Relaxed structures: GaSe on WS2

In the stack, the two sheets are strained by up to about 3% to share a cell.

The stack (Ga6S8Se6W4), relaxed in r2SCAN+rVV10:
24
Lattice="6.4223 0 0 -3.2111 5.5618 0 0 0 25.3825" pbc="T T F"
S 0.001 1.854 7.011
S 3.211 1.854 7.013
S -1.606 4.634 7.012
S 1.605 4.636 7.012
W 3.209 0.001 8.563
W -1.605 2.78 8.562
W 1.607 2.782 8.562
W -3.211 5.561 8.562
S 0.005 1.853 10.108
S 3.213 1.855 10.118
S -1.608 4.632 10.114
S 1.602 4.638 10.112
Se 2.453 0.173 13.607
Se -0.766 2.025 13.613
Se 2.454 3.874 13.609
Ga 0.31 0.169 14.788
Ga 3.52 2.023 14.793
Ga 0.31 3.878 14.789
Ga 0.31 0.17 17.217
Ga 3.52 2.023 17.217
Ga 0.31 3.878 17.217
Se 2.451 0.17 18.397
Se -0.76 2.024 18.396
Se 2.451 3.878 18.397
